Relaxed surfaces of YAgSb2 (P4/nmm)

Miller indices refer to the conventional cell with roughly a = 4.3 Å, c = 10.5 Å. A slab's termination, or an adsorbate's site, needn't be the most stable one. Unless it was free, the lattice is the bulk crystal's, which may come from another functional.

A (112) slab (8 Ag, 16 Sb and 8 Y atoms), relaxed in r2SCAN:
32
Lattice="6.0652 0 0 0 12.3043 0 0 0 23.9514" pbc="T T F"
Sb 0 5.506 7.51
Sb 1.487 9.288 7.928
Sb 4.578 9.288 7.928
Sb 0 0.698 8.049
Ag 1.439 3.151 8.197
Ag 4.626 3.151 8.197
Y 3.033 6.326 8.239
Y 3.033 12.112 8.249
Sb 3.033 4.047 10.33
Y 0 10.724 10.527
Ag 1.466 1.535 10.586
Ag 4.599 1.535 10.586
Sb 1.533 7.874 10.599
Sb 4.533 7.874 10.599
Y 0 4.987 10.7
Sb 3.033 11.504 11.15
Sb 0 2.64 12.802
Y 3.033 9.157 13.252
Ag 1.567 0.305 13.366
Ag 4.499 0.305 13.366
Y 3.033 3.42 13.425
Sb 1.5 6.271 13.352
Sb 4.565 6.271 13.352
Sb 0 10.098 13.621
Y 0 2.032 15.703
Y 0 7.818 15.712
Ag 1.593 10.993 15.755
Ag 4.472 10.993 15.755
Sb 3.033 1.142 15.903
Sb 1.545 4.856 16.024
Sb 4.52 4.856 16.024
Sb 3.033 8.638 16.441

A (102) slab (8 Ag, 16 Sb and 8 Y atoms), relaxed in r2SCAN:
32
Lattice="4.2888 0 0 0 13.7179 0 0 0 27.0144" pbc="T T F"
Sb 3.217 10.129 7.511
Sb 3.217 0.564 7.935
Ag 3.217 3.309 7.982
Y 3.217 7.004 8.18
Sb 1.072 4.942 8.657
Ag 1.072 1.919 9.28
Sb 1.072 9.161 9.263
Y 1.072 12.315 9.285
Ag 3.217 0.785 10.877
Y 3.217 4.369 11.1
Sb 3.217 7.701 11.145
Sb 3.217 11.676 11.483
Sb 1.072 2.324 12.14
Y 1.072 9.652 12.644
Ag 1.072 13.207 12.65
Sb 1.072 6.365 12.655
Y 3.217 1.693 14.37
Sb 3.217 4.981 14.359
Ag 3.217 11.857 14.365
Sb 3.217 9.022 14.874
Sb 1.072 13.387 15.532
Sb 1.072 3.644 15.869
Y 1.072 6.977 15.914
Ag 1.072 10.561 16.138
Ag 3.217 9.426 17.735
Y 3.217 12.749 17.73
Sb 3.217 2.185 17.751
Sb 3.217 6.404 18.358
Y 1.072 4.342 18.834
Ag 1.072 8.036 19.032
Sb 1.072 10.782 19.079
Sb 1.072 1.217 19.503

A (103) slab (8 Ag, 16 Sb and 8 Y atoms), relaxed in r2SCAN:
32
Lattice="4.2888 0 0 0 16.7377 0 0 0 25.1253" pbc="T T F"
Sb 3.217 16.269 7.512
Sb 1.072 11.056 7.794
Ag 3.217 2.273 8.004
Y 1.072 14.216 8.614
Sb 3.217 9.327 8.674
Sb 1.072 3.817 8.948
Y 3.217 5.992 8.893
Ag 1.072 0.688 9.048
Sb 3.217 13.063 10.439
Sb 1.072 7.714 10.54
Ag 3.217 16.022 10.47
Y 1.072 10.825 11.029
Y 3.217 2.794 11.243
Sb 3.217 6.105 11.916
Ag 1.072 14.411 11.855
Sb 1.072 0.574 11.964
Sb 1.072 4.293 13.209
Sb 3.217 9.824 13.161
Ag 3.217 12.724 13.27
Y 1.072 7.603 13.882
Y 3.217 16.311 14.097
Sb 3.217 2.684 14.585
Ag 1.072 11.114 14.655
Sb 1.072 14.073 14.686
Ag 3.217 9.709 16.077
Y 1.072 4.406 16.232
Sb 3.217 6.581 16.177
Sb 1.072 1.071 16.451
Y 3.217 12.919 16.511
Ag 1.072 8.125 17.121
Sb 3.217 16.08 17.331
Sb 1.072 10.867 17.613

A (111) slab (16 Ag, 32 Sb and 16 Y atoms), relaxed in r2SCAN:
64
Lattice="11.5326 0 0 -3.1898 11.7035 0 0 0 26.9712" pbc="T T F"
Ag 3.643 2.478 8.076
Ag 1.186 11.451 8.075
Sb 1.761 0.498 8.248
Sb 0.279 6.361 8.507
Y 0.277 3.269 8.708
Y -1.256 9.046 8.72
Sb 9.51 1.01 9.029
Sb 8.696 3.964 8.996
Sb 7.943 6.852 9.004
Sb 7.13 9.824 9.028
Sb 4.765 4.491 9.426
Sb 3.142 10.232 9.419
Y 4.844 7.61 9.942
Y 6.426 1.753 10.003
Ag 2.176 5.298 10.458
Ag 1.366 8.217 10.469
Ag 2.872 2.361 10.735
Ag 0.52 11.088 10.749
Y 0.288 0.081 11.29
Y -1.312 5.929 11.262
Sb 0.326 3.227 11.639
Sb -1.287 9.089 11.651
Sb 6.388 9.588 11.947
Sb 8.779 0.836 11.969
Sb 7.984 3.737 11.977
Sb 7.173 6.683 11.955
Sb 3.197 7.156 12.496
Sb 4.776 1.301 12.555
Y 4.873 4.472 12.681
Y 3.285 10.321 12.684
Ag 1.397 5.139 13.402
Ag 0.623 7.983 13.4
Ag 2.161 2.118 13.569
Ag -0.254 10.976 13.571
Y 10.218 2.784 14.291
Y 8.616 8.639 14.288
Sb -1.218 5.955 14.416
Sb 0.361 0.1 14.475
Sb 7.918 0.573 15.016
Sb 7.107 3.52 14.994
Sb 6.312 6.42 15.002
Sb 5.513 9.372 15.024
Sb 3.232 4.029 15.332
Sb 1.655 9.871 15.32
Y 4.87 1.327 15.71
Y 3.27 7.176 15.681
Ag 0.686 4.895 16.237
Ag -0.152 7.872 16.222
Ag 1.382 1.958 16.513
Ag -0.997 10.743 16.502
Y 8.665 5.504 16.968
Y 7.057 11.349 17.029
Sb 10.326 2.765 17.545
Sb 8.759 8.727 17.552
Sb 5.581 6.246 17.942
Sb 4.771 9.136 17.943
Sb 7.148 0.404 17.967
Sb 6.395 3.293 17.975
Y 3.281 3.987 18.263
Y 1.624 9.914 18.252
Sb 3.279 0.895 18.464
Sb 1.797 6.758 18.724
Ag -0.085 4.779 18.895
Ag -0.818 7.509 18.897

A (213) slab (14 Ag, 28 Sb and 14 Y atoms), relaxed in r2SCAN:
56
Lattice="9.59 0 0 -1.918 12.1539 0 0 0 26.4195" pbc="T T F"
Sb 6.319 11.271 7.54
Sb -0.473 3.224 7.721
Ag -1.298 9.517 8.035
Sb 2.363 3.403 8.312
Y 1.321 0.472 8.369
Y 0.785 6.105 8.512
Sb 3.474 7.429 8.512
Ag 1.589 9.497 8.801
Sb 2.387 12.149 9.13
Ag 4.418 10.028 9.239
Sb 5.327 3.947 9.312
Y 7.204 1.2 9.771
Y 6.12 7.031 10.049
Sb 8.1 4.297 10.2
Sb -0.509 8.212 10.263
Ag 7.041 10.54 10.338
Sb 0.452 0.923 11.143
Sb 1.521 4.695 11.106
Ag 0.486 10.911 11.088
Y 3.386 2.1 11.415
Y 2.463 7.85 11.568
Ag 3.312 11.339 11.805
Sb 4.369 5.138 11.871
Sb 5.244 9.172 12.058
Sb 6.217 1.758 12.753
Ag 6.163 11.785 12.797
Sb 7.171 5.721 12.9
Y -0.479 3.038 13.158
Y 8.151 8.766 13.261
Sb 0.5 6.083 13.52
Ag 1.509 0.019 13.623
Sb 1.455 10.046 13.666
Sb 2.428 2.633 14.362
Sb 3.302 6.667 14.548
Ag 4.36 0.465 14.615
Y 5.209 3.954 14.852
Y 4.286 9.705 15.005
Ag 7.186 0.893 15.331
Sb 6.151 7.109 15.314
Sb 7.22 10.882 15.276
Ag 0.631 1.264 16.081
Sb 8.181 3.593 16.157
Sb -0.428 7.508 16.219
Y 1.552 4.774 16.37
Y 0.468 10.604 16.648
Sb 2.345 7.858 17.108
Ag 3.254 1.777 17.181
Sb 3.367 11.809 17.29
Ag 6.083 2.308 17.619
Sb 4.198 4.375 17.908
Y 6.887 5.7 17.908
Sb 5.309 8.402 18.108
Y 6.351 11.333 18.05
Ag 8.97 2.287 18.384
Sb 8.145 8.58 18.698
Sb 1.353 0.533 18.88

A (213) slab (14 Ag, 28 Sb and 14 Y atoms), relaxed in r2SCAN:
56
Lattice="9.59 0 0 -1.918 12.1539 0 0 0 26.948" pbc="T T F"
Sb -0.28 8.351 7.917
Y 6.585 7.166 8.02
Sb 8.16 4.391 8.108
Ag 7.426 10.394 8.322
Sb 0.656 0.853 8.56
Sb 1.394 4.838 8.697
Ag 0.532 10.916 9.013
Sb 4.366 5.261 9.426
Y 3.216 2.268 9.49
Y 2.352 7.929 9.522
Sb 5.174 9.323 9.55
Ag 3.343 11.423 9.842
Sb 6.203 1.849 10.2
Ag 6.275 11.947 10.425
Sb 7.168 5.639 10.543
Y -0.472 3.009 10.821
Y 8.168 8.786 11.04
Sb 0.539 6.074 11.333
Ag 1.372 0.163 11.359
Sb 1.457 10.074 11.5
Ag 4.326 0.641 12.189
Sb 3.387 6.549 12.186
Sb 2.354 2.72 12.277
Y 5.3 3.922 12.532
Y 4.363 9.658 12.669
Ag 7.177 1.012 12.888
Sb 6.242 7.077 13.13
Sb 7.182 11.002 13.104
Sb 8.162 3.527 13.844
Sb -0.488 7.451 13.818
Ag 0.495 1.363 14.06
Y 1.391 4.87 14.279
Y 0.454 10.606 14.416
Sb 3.4 11.809 14.671
Ag 3.346 1.734 14.759
Sb 2.367 7.98 14.762
Sb 4.297 4.455 15.448
Ag 6.3 2.212 15.589
Sb 5.215 8.455 15.615
Y 7.176 5.743 15.908
Y 6.226 11.519 16.127
Sb 8.176 8.889 16.405
Ag 9.069 2.582 16.523
Sb 1.469 0.525 16.748
Ag 2.411 3.106 17.106
Sb 0.58 5.206 17.398
Y 3.402 6.6 17.426
Y 4.456 0.107 17.458
Sb 1.388 9.267 17.522
Ag 5.222 3.613 17.935
Sb 4.36 9.69 18.251
Sb 7.016 1.522 18.388
Ag 7.918 4.134 18.626
Sb 7.184 10.137 18.84
Y -0.831 7.363 18.928
Sb 6.034 6.177 19.031

A (001) slab (8 Ag, 16 Sb and 8 Y atoms), relaxed in r2SCAN:
32
Lattice="4.2888 0 0 0 8.5775 0 0 0 36.711" pbc="T T F"
Sb 1.072 4.852 7.533
Sb 3.217 3.023 7.922
Y 3.217 5.219 10.21
Y 3.217 1.162 10.546
Sb 1.072 7.504 10.774
Sb 1.072 3.217 11.192
Ag 3.217 7.49 12.908
Ag 1.072 0.952 13.03
Ag 1.072 5.477 12.993
Ag 3.217 3.234 13.111
Sb 3.217 1.03 14.924
Sb 3.217 5.412 14.915
Y 1.072 3.221 15.881
Y 1.072 7.506 15.929
Sb 3.217 3.213 18.341
Sb 1.072 5.357 18.342
Sb 1.072 1.076 18.37
Sb 3.217 7.509 18.369
Y 3.217 1.068 20.83
Y 3.217 5.36 20.782
Sb 1.072 3.259 21.787
Sb 1.072 7.454 21.796
Ag 1.072 1.055 23.6
Ag 3.217 3.336 23.681
Ag 3.217 7.389 23.718
Ag 1.072 5.376 23.803
Sb 3.217 1.072 25.519
Sb 3.217 5.362 25.937
Y 1.072 3.127 26.165
Y 1.072 7.647 26.501
Sb 1.072 1.266 28.789
Sb 3.217 8.014 29.178

A (101) slab (6 Ag, 12 Sb and 6 Y atoms), relaxed in r2SCAN:
24
Lattice="4.2888 0 0 0 11.5326 0 0 0 26.6885" pbc="T T F"
Sb 3.217 2.175 7.593
Sb 3.217 9.285 8.219
Ag 1.072 3.567 8.617
Y 1.072 0.349 9.297
Y 3.217 6.39 9.692
Sb 1.072 8.803 10.156
Ag 3.217 2.914 10.413
Sb 1.072 4.802 11.138
Sb 3.217 0.349 11.615
Ag 1.072 2.167 12.373
Sb 3.217 7.945 12.402
Y 1.072 10.255 13.238
Y 3.217 4.836 13.45
Ag 3.217 1.391 14.315
Sb 1.072 7.146 14.286
Sb 1.072 3.209 15.074
Sb 3.217 10.288 15.551
Ag 1.072 0.644 16.276
Sb 3.217 6.287 16.533
Y 1.072 8.701 16.997
Y 3.217 3.209 17.392
Ag 3.217 11.523 18.072
Sb 1.072 5.806 18.47
Sb 1.072 1.383 19.096

A (312) slab (16 Ag, 32 Sb and 16 Y atoms), relaxed in r2SCAN:
64
Lattice="12.3043 0 0 6.3247 12.1729 0 0 0 25.9098" pbc="T T F"
Sb 11.53 2.768 7.717
Sb 6.448 5.229 7.724
Ag 5.884 2.63 8.148
Y 16.35 11.939 8.141
Sb 13.935 9.596 8.173
Sb 0.632 0.341 8.755
Sb 10.264 6.642 8.97
Sb 16.791 9.135 9.006
Y 8.733 3.726 9.194
Ag 4.333 6.349 9.155
Ag 13.206 12.164 9.24
Y 2.1 3.074 9.26
Sb 4.446 1.197 9.943
Y 7.276 7.129 10.236
Sb 8.518 10.203 10.179
Sb 11.599 4.283 10.259
Ag 5.417 4.1 10.441
Y 13.097 7.317 10.464
Sb 9.275 0.975 10.687
Ag 14.782 10.322 10.711
Sb 2.915 5.226 11.352
Sb 10.094 7.967 11.517
Ag 6.755 1.916 11.621
Ag 16.258 8.002 11.631
Y 17.926 11.128 11.595
Sb 12.981 1.84 11.67
Y 11.403 10.875 11.723
Sb 7.898 4.645 11.917
Ag 5.362 5.636 12.824
Sb 8.499 11.622 12.812
Y 3.613 2.427 12.861
Sb 13.723 9.045 12.92
Y 10.187 2.841 13.049
Sb 6.4 8.396 12.99
Sb 11.625 5.818 13.097
Ag 14.762 11.805 13.086
Sb 5.901 0.622 13.993
Sb 13.122 3.427 14.24
Y 8.721 6.565 14.187
Ag 7.045 3.351 14.289
Y 14.502 6.312 14.315
Ag 16.17 9.438 14.279
Sb 10.03 9.473 14.392
Sb 10.885 0.041 14.558
Sb 4.524 4.292 15.223
Ag 5.342 7.118 15.199
Y 7.027 10.124 15.446
Ag 8.382 1.168 15.468
Sb 2.201 0.984 15.651
Sb 11.606 7.237 15.731
Y 12.848 10.311 15.674
Sb 9.353 4.07 15.967
Y 11.699 2.193 16.65
Y 5.067 1.542 16.716
Ag 6.918 5.277 16.669
Ag 15.79 11.091 16.755
Sb 15.637 8.305 16.904
Sb 9.86 10.798 16.94
Sb 13.167 4.926 17.155
Sb 6.189 7.844 17.737
Ag 7.915 2.637 17.761
Y 3.774 5.501 17.769
Sb 7.351 0.039 18.186
Sb 2.269 2.499 18.193

A (111) slab (8 Ag, 16 Sb and 8 Y atoms), relaxed in r2SCAN with the first 12 atoms held:
32
Lattice="6.0652 0 0 3.0326 11.1268 0 0 0 26.293" pbc="T T F"
Y 6.065 0.328 11.246
Sb 3.033 1.227 11.501
Sb 4.549 8.647 12.027
Sb 7.582 8.647 12.027
Sb 6.065 4.941 12.553
Y 3.033 5.84 12.807
Ag 1.516 2.67 13.486
Ag 4.549 2.67 13.486
Y 6.065 10.628 14.164
Sb 6.065 0.4 14.418
Sb 4.549 7.821 14.944
Sb 7.582 7.821 14.944
Ag 1.482 4.099 7.979
Ag 4.583 4.099 7.979
Sb 6.065 1.817 8.149
Y 3.033 1.045 8.593
Sb 4.523 9.434 9.028
Sb 7.607 9.434 9.028
Sb 3.033 5.842 9.38
Y 6.065 6.717 9.998
Ag 1.522 3.479 10.672
Ag 4.543 3.479 10.672
Sb 3.033 4.137 15.353
Y 6.065 5.061 15.702
Ag 1.496 1.858 16.487
Ag 4.569 1.858 16.487
Y 3.033 9.845 16.948
Sb 6.065 10.762 17.419
Sb 4.556 7.004 17.935
Sb 7.575 7.004 17.935
Y 3.033 4.134 18.269
Sb 6.065 3.413 18.456

A (203) slab (12 Ag, 24 Sb and 12 Y atoms), relaxed in r2SCAN:
48
Lattice="4.2888 0 0 0 24.9794 0 0 0 26.4786" pbc="T T F"
Sb 3.217 1.505 7.62
Sb 3.217 22.02 7.576
Y 3.217 18.98 8.632
Ag 1.072 2.719 8.851
Ag 3.217 15.262 9.006
Y 1.072 24.428 9.025
Sb 3.217 8.356 9.395
Sb 3.217 12.547 9.373
Sb 1.072 16.995 9.397
Sb 1.072 21.27 9.421
Y 3.217 5.301 10.387
Ag 3.217 1.764 10.518
Ag 1.072 14.063 10.514
Y 1.072 10.743 10.944
Sb 1.072 7.597 11.235
Sb 3.217 24.024 11.309
Sb 1.072 3.5 11.544
Sb 3.217 20.01 11.495
Y 3.217 16.722 11.888
Ag 1.072 0.707 12.338
Ag 3.217 13.151 12.265
Y 1.072 22.163 12.661
Sb 3.217 10.419 13.195
Sb 1.072 18.883 13.166
Sb 3.217 6.437 13.312
Sb 1.072 14.901 13.283
Y 3.217 3.156 13.818
Ag 3.217 24.613 14.141
Ag 1.072 12.169 14.214
Y 1.072 8.598 14.59
Sb 3.217 21.82 14.935
Sb 1.072 5.31 14.984
Sb 1.072 1.295 15.169
Sb 3.217 17.723 15.244
Y 3.217 14.577 15.535
Ag 3.217 11.257 15.965
Ag 1.072 23.555 15.961
Y 1.072 20.018 16.092
Sb 3.217 4.05 17.057
Sb 3.217 8.324 17.081
Sb 1.072 12.772 17.106
Sb 1.072 16.964 17.084
Y 3.217 0.891 17.454
Ag 1.072 10.058 17.473
Ag 3.217 22.6 17.627
Y 1.072 6.339 17.846
Sb 1.072 3.299 18.903
Sb 1.072 23.815 18.858

A (221) slab (28 Ag, 56 Sb and 28 Y atoms), relaxed in r2SCAN:
112
Lattice="12.1304 0 0 3.0326 21.6247 0 0 0 25.8092" pbc="T T F"
Sb 4.496 21.132 7.764
Sb 13.73 21.126 7.786
Sb 3.033 13.803 8.051
Sb 9.101 13.807 8.067
Y 6.05 13.066 8.358
Y 12.147 13.056 8.366
Sb 6.118 17.516 8.524
Sb 12.081 17.511 8.527
Ag 4.57 4.743 8.772
Ag 7.549 4.743 8.762
Ag 1.491 4.821 8.773
Ag 10.654 4.822 8.763
Y 3.037 18.455 8.926
Sb 4.573 10.231 8.988
Sb 1.52 10.219 9.053
Sb 7.54 10.247 9.134
Sb 10.665 10.229 9.098
Y 9.102 18.287 9.104
Sb 6.061 2.516 9.29
Sb 12.137 2.63 9.396
Y 2.993 1.703 9.72
Y 9.137 1.698 9.696
Ag 4.545 15.516 9.823
Ag 13.652 15.513 9.824
Sb 3.055 6.7 9.92
Sb 9.075 6.682 9.92
Ag 7.59 15.472 9.887
Ag 10.612 15.471 9.893
Y 6.054 7.632 10.326
Y 12.144 7.599 10.337
Sb 4.57 20.731 10.622
Sb 7.597 20.743 10.635
Sb 10.603 20.746 10.574
Sb 13.636 20.734 10.643
Y 3.036 12.473 10.957
Y 9.103 12.513 11.005
Sb 6.065 13.37 11.252
Sb 12.137 13.366 11.258
Ag 1.502 4.378 11.502
Ag 4.517 4.396 11.494
Ag 7.596 4.388 11.485
Ag 10.618 4.384 11.494
Sb 3.03 17.188 11.676
Y 6.064 18.053 11.725
Y 12.128 18.065 11.726
Sb 9.097 17.133 11.796
Sb 7.589 9.842 12.034
Sb 10.6 9.837 12.004
Sb 1.521 9.817 12.075
Sb 4.545 9.821 12.063
Y 6.07 1.336 12.56
Y 12.13 1.339 12.561
Sb 3.036 2.264 12.725
Sb 9.095 2.251 12.695
Ag 4.524 15.092 12.856
Ag 13.672 15.092 12.859
Ag 7.607 15.006 12.953
Ag 10.589 15.006 12.95
Sb 6.062 6.209 13.085
Sb 12.133 6.223 13.115
Y 3.028 7.138 13.249
Y 9.098 7.134 13.249
Sb 7.585 20.277 13.747
Sb 10.609 20.281 13.735
Sb 4.541 20.256 13.775
Sb 13.661 20.261 13.805
Sb 3.033 12.965 14.013
Y 6.067 12.045 14.084
Y 12.133 12.033 14.083
Sb 9.1 12.91 14.134
Ag 1.502 4.085 14.325
Ag 4.581 4.078 14.316
Ag 7.596 4.095 14.307
Ag 10.61 4.089 14.315
Sb 6.065 16.728 14.557
Sb 12.124 16.732 14.552
Y 3.027 17.585 14.804
Y 9.095 17.625 14.852
Sb 1.527 9.352 15.235
Sb 4.534 9.355 15.175
Sb 7.561 9.367 15.187
Sb 10.625 9.364 15.167
Y 3.044 0.841 15.484
Y 9.085 0.874 15.473
Sb 6.043 1.773 15.89
Sb 12.153 1.792 15.889
Ag 4.541 14.626 15.922
Ag 13.649 14.627 15.916
Ag 7.585 14.582 15.986
Ag 10.609 14.585 15.985
Y 6.105 6.771 16.089
Y 12.091 6.775 16.113
Sb 9.091 5.843 16.414
Sb 3.037 5.957 16.519
Y 3.029 11.811 16.705
Sb 4.591 19.851 16.675
Sb 13.596 19.869 16.711
Sb 7.558 19.867 16.822
Sb 10.61 19.879 16.757
Y 9.094 11.643 16.883
Ag 1.548 3.73 17.047
Ag 4.528 3.731 17.038
Ag 7.607 3.652 17.037
Ag 10.574 3.652 17.046
Sb 6.012 12.582 17.285
Sb 12.18 12.587 17.282
Y 12.114 17.042 17.444
Y 6.08 17.032 17.452
Sb 3.029 16.291 17.742
Sb 9.097 16.295 17.759
Sb 7.634 8.966 18.045
Sb 10.531 8.972 18.023
